Relaxed structures from a DFT study of a free-standing (101) film of 8 cation layers cut from polar orthorhombic (Pca21) Hf0.5Zr0.5O2; polar axis c, Hf and Zr in alternate planes, at +3% biaxial strain, bare

They can include metastable forms, forms that only their symmetry keeps from distorting, and reference structures, such as a clean host or a free molecule. Many lattices were held, and may come from another functional. Learned potentials proposed many of the starting structures, and made any amorphous part.

A bulk crystal (Hf0.5Zr0.5O2), relaxed in r2SCAN+rVV10 with the lattice of the film's plane held:
{"group": "Pc", "cell": {"a": 5.075, "b": 5.19, "c": 5.267, "beta": 93.33}, "sites": [["Hf", "2a", 0.7518, 0.2714, 0.4687], ["O", "2a", 0.4056, 0.0633, 0.3687], ["O", "2a", 0.5009, 0.4751, 0.7128], ["O", "2a", 0.903, 0.0561, 0.1509], ["O", "2a", 0.9966, 0.4696, 0.7714], ["Zr", "2a", 0.2441, 0.2545, 0.0275]]}

A film (8 Hf, 32 O and 8 Zr atoms), relaxed in r2SCAN+rVV10:
48
Lattice="5.1898 0 0 0 7.5233 0 0 0 27.2" pbc="T T F"
O 4.758 3.084 6.982
O 2.291 1.911 7.188
O 2.371 5.988 7.217
Hf 1.366 0.2 7.595
Zr 0.902 4.375 7.555
O 5.065 6.163 7.594
Zr 3.712 2.327 8.601
O 0.118 1.087 8.912
O 2.432 4.066 8.901
Hf 3.603 5.836 9.033
O 2.548 0.128 9.182
O 5.038 4.121 9.347
O 4.882 6.58 10.501
O 2.74 2.234 10.625
Zr 1.093 0.474 10.878
Hf 1.45 3.859 10.89
O 2.525 5.645 10.87
O 0.206 2.219 11.366
O 2.521 0.301 12.39
O 0.269 4.666 12.371
Zr 3.923 5.947 12.412
Hf 3.719 2 12.616
O 2.649 3.764 12.671
O 5.112 0.146 12.833
O 4.895 2.697 14.144
O 2.751 5.925 14.124
Hf 1.447 0.025 14.33
Zr 1.255 3.994 14.317
O 2.461 1.85 14.424
O 0.213 5.739 14.75
O 0.106 0.619 15.746
O 2.627 4.051 15.91
Zr 3.919 2.135 16.073
Hf 3.807 5.701 16.065
O 2.63 7.416 16.155
O 5.167 3.763 16.492
O 2.323 2.088 17.567
Zr 1.145 0.17 17.658
O 4.988 6.13 17.709
O 4.781 1.585 18.008
Hf 1.419 3.916 18.029
O 2.49 5.639 17.972
Hf 3.389 1.6 19.437
O 1.763 0.512 19.472
Zr 3.958 5.546 19.47
O 2.902 3.581 19.64
O 0.29 4.312 19.579
O 4.165 7.353 20.218

A film (8 Hf, 32 O and 8 Zr atoms), relaxed in r2SCAN+rVV10:
48
Lattice="5.1898 0 0 0 7.5233 0 0 0 27.4" pbc="T T F"
O 4.537 3.178 7.005
O 2.188 6.175 7.203
O 1.844 2.112 7.503
Hf 0.999 0.2 7.615
Zr 0.871 4.284 7.634
O 4.925 5.961 7.678
O 4.442 0.688 8.552
Zr 3.576 2.504 8.619
O 2.479 4.312 9.015
Hf 3.458 6.216 9.086
O 1.932 0.077 9.314
O 5.155 3.867 9.43
O 4.769 6.622 10.644
O 2.701 2.219 10.709
Hf 1.444 3.866 10.947
O 2.414 5.748 11.039
Zr 1.117 0.383 11.191
O 0.197 2.147 11.464
O 0.254 4.626 12.466
Zr 3.886 5.896 12.521
O 2.576 0.312 12.609
Hf 3.751 2.032 12.749
O 2.682 3.785 12.76
O 5.145 0.075 13.025
O 4.883 2.71 14.298
O 2.776 5.888 14.279
Zr 1.297 3.969 14.415
Hf 1.471 0 14.53
O 2.431 1.882 14.566
O 0.26 5.689 14.951
O 0.122 0.625 15.905
O 2.564 4.038 16.071
Zr 3.883 2.106 16.246
Hf 3.819 5.642 16.228
O 2.659 7.412 16.311
O 5.055 3.747 16.739
O 2.281 2.082 17.728
Zr 1.137 0.154 17.816
O 4.99 6.111 17.875
O 2.486 5.638 18.126
O 4.723 1.509 18.167
Hf 1.398 3.925 18.19
O 1.722 0.509 19.637
Hf 3.358 1.579 19.608
Zr 3.949 5.527 19.633
O 2.894 3.573 19.789
O 0.291 4.307 19.76
O 4.12 7.332 20.395

A film (8 Hf, 32 O and 8 Zr atoms), relaxed in r2SCAN+rVV10:
48
Lattice="5.1898 0 0 0 7.5233 0 0 0 27.3" pbc="T T F"
O 4.794 3.137 7.005
O 2.347 1.913 7.24
O 2.402 6.013 7.235
Hf 1.398 0.214 7.631
Zr 0.931 4.43 7.587
O 5.086 6.2 7.65
Zr 3.757 2.384 8.629
O 0.126 1.115 8.924
O 2.448 4.104 8.939
Hf 3.632 5.856 9.101
O 2.518 0.094 9.255
O 5.064 4.156 9.381
O 2.751 2.251 10.643
O 4.9 6.626 10.555
Zr 1.1 0.53 10.895
Hf 1.472 3.871 10.932
O 2.612 5.593 10.963
O 0.191 2.255 11.37
O 2.514 0.322 12.399
O 0.253 4.704 12.382
Zr 3.964 6.029 12.5
Hf 3.737 2.002 12.657
O 2.552 3.658 12.77
O 5.123 0.215 12.871
O 2.636 5.925 14.127
O 4.996 2.71 14.156
Zr 1.191 4.143 14.338
Hf 1.438 0.068 14.37
O 2.721 1.623 14.529
O 0.035 5.834 14.704
O 2.697 3.924 15.726
O 0.157 0.733 15.845
Zr 4.015 2.255 16.094
Hf 3.728 5.586 16.119
O 2.445 7.174 16.259
O 0.012 3.921 16.534
O 2.506 2.004 17.637
Zr 1.139 0.183 17.696
O 4.773 6.387 17.764
O 2.451 5.207 18.05
O 5.088 1.863 18.189
Hf 1.217 3.642 18.407
O 2.264 0.019 19.351
Hf 3.508 1.605 19.479
Zr 3.817 5.915 19.501
O 4.999 4.327 19.627
O 2.348 3.098 20.01
O 4.571 0.039 20.295
